Relaxed structures from a DFT study of an adlayer of CH3C on Mo(111)

They can include metastable forms and reference structures, such as a clean host or a free molecule. Learned potentials proposed many of the starting structures, and made any amorphous part.

A slab (C28H42Mo84), relaxed in rev-vdW-DF2 with the first 42 atoms held:
154
Lattice="11.7814 0 0 -5.8907 10.203 0 0 0 27.5" pbc="T T F"
Mo 9.257 0.486 6
Mo 1.683 1.943 6
Mo 5.891 3.401 6
Mo -1.683 4.859 6
Mo 2.525 6.316 6
Mo 6.732 7.774 6
Mo -0.841 9.231 6
Mo 6.732 0.972 6.909
Mo -0.841 2.429 6.909
Mo 3.366 3.887 6.909
Mo 7.574 5.344 6.909
Mo 0 6.802 6.909
Mo 4.208 8.26 6.909
Mo -3.366 9.717 6.909
Mo 0 0 7.818
Mo 4.208 1.458 7.818
Mo 8.415 2.915 7.818
Mo 0.842 4.373 7.818
Mo 5.049 5.83 7.818
Mo -2.525 7.288 7.818
Mo 1.683 8.745 7.818
Mo 9.257 0.486 8.727
Mo 1.683 1.943 8.727
Mo 5.891 3.401 8.727
Mo -1.683 4.859 8.727
Mo 2.525 6.316 8.727
Mo 6.732 7.774 8.727
Mo -0.841 9.231 8.727
Mo 6.732 0.972 9.636
Mo -0.841 2.429 9.636
Mo 3.366 3.887 9.636
Mo 7.574 5.344 9.636
Mo 0 6.802 9.636
Mo 4.208 8.26 9.636
Mo -3.366 9.717 9.636
Mo 0 0 10.545
Mo 4.208 1.458 10.545
Mo 8.415 2.915 10.545
Mo 0.842 4.373 10.545
Mo 5.049 5.83 10.545
Mo -2.525 7.288 10.545
Mo 1.683 8.745 10.545
Mo 2.512 6.305 11.407
Mo 6.724 7.775 11.43
Mo -0.853 9.23 11.444
Mo 9.261 0.505 11.46
Mo 1.686 1.961 11.451
Mo 5.895 3.384 11.465
Mo -1.687 4.838 11.479
Mo 3.363 3.885 12.343
Mo 4.209 8.267 12.325
Mo -3.374 9.716 12.333
Mo 6.749 0.948 12.404
Mo -0.829 2.431 12.412
Mo 7.556 5.327 12.39
Mo 0.007 6.789 12.354
Mo 4.976 5.829 13.223
Mo -2.534 7.262 13.238
Mo 1.712 8.696 13.235
Mo 11.762 0.02 13.266
Mo 4.216 1.448 13.28
Mo 8.439 2.895 13.337
Mo 0.839 4.412 13.31
Mo 2.545 6.345 14.18
Mo 6.651 7.755 14.219
Mo -0.815 9.197 14.248
Mo 9.355 0.481 14.334
Mo 1.663 1.993 14.286
Mo 5.87 3.365 14.295
Mo -1.711 4.861 14.309
Mo 7.296 5.358 15.028
Mo -3.412 9.708 14.952
Mo 6.814 0.789 15.057
Mo 3.429 3.899 15.073
Mo -0.059 6.814 15.111
Mo 4.25 8.221 15.081
Mo -0.637 2.639 15.333
Mo 8.389 2.86 15.816
Mo 4.242 1.452 15.863
Mo -2.573 7.267 15.88
Mo 1.099 4.529 16.093
Mo 1.838 8.688 16.07
C 1.986 1.118 16.179
C -2.872 5.005 16.212
Mo 4.982 5.802 16.186
C 1.732 6.553 16.159
C -4.473 8.341 16.17
C -1.755 9.437 16.17
C 9.877 1.295 16.295
C 6.256 2.357 16.299
Mo 5.896 10.157 16.27
C 3.455 4.154 17.017
C -0.945 6.906 16.976
C 4.204 8.165 17.027
C -0.071 3.403 17.2
C 2.376 1.479 17.562
C 1.896 6.27 17.608
C -4.177 7.918 17.577
C -1.339 9.749 17.554
H 4.872 0.609 17.748
C 9.327 1.195 17.689
H 3.396 1.956 17.676
C 9.076 4.629 17.659
H -3.422 7.063 17.69
H -0.396 9.211 17.714
C 1.447 9.405 17.713
H 8.31 1.613 17.829
C 6.269 2.685 17.78
C 5.747 5.624 17.828
H 2.949 6.151 17.848
H 9.173 0.142 17.919
H 1.717 2.264 17.928
H 9.015 3.544 17.888
H 1.373 5.3 17.934
H 5.43 3.334 18.012
H -1.709 4.894 17.998
H 6.709 7.451 17.999
C 0.102 0.017 18.062
H 7.145 3.247 18.135
H 2.386 0.629 18.248
H -3.81 8.729 18.219
H 8.314 5.108 18.289
H 1.434 7.008 18.268
H -2.089 9.52 18.327
H 9.996 1.656 18.419
H 6.221 1.769 18.396
C 3.342 4.014 18.536
C -0.852 6.908 18.477
C 4.189 8.138 18.527
C -0.204 3.276 18.695
H -0.223 7.73 18.844
H 2.34 3.717 18.873
H -0.405 5.992 18.894
H 5.179 7.907 18.933
H 0.231 2.328 19.037
H 4.021 3.254 18.954
H -1.834 7.031 18.97
H 3.505 7.389 18.952
H 3.89 9.101 18.962
H -1.227 3.283 19.101
H 3.581 4.939 19.073
H 0.337 4.075 19.24
C 1.352 9.649 19.175
C 6.065 5.524 19.272
C 0.25 0.002 19.532
H 7.899 0.264 19.529
H 0.328 9.902 19.505
H 6.25 4.487 19.6
H 6.959 6.11 19.555
H 1.649 8.744 19.742
H 1.064 0.666 19.877
H 5.234 5.912 19.892
H 6.373 9.195 19.917
H 11.108 0.334 20.044
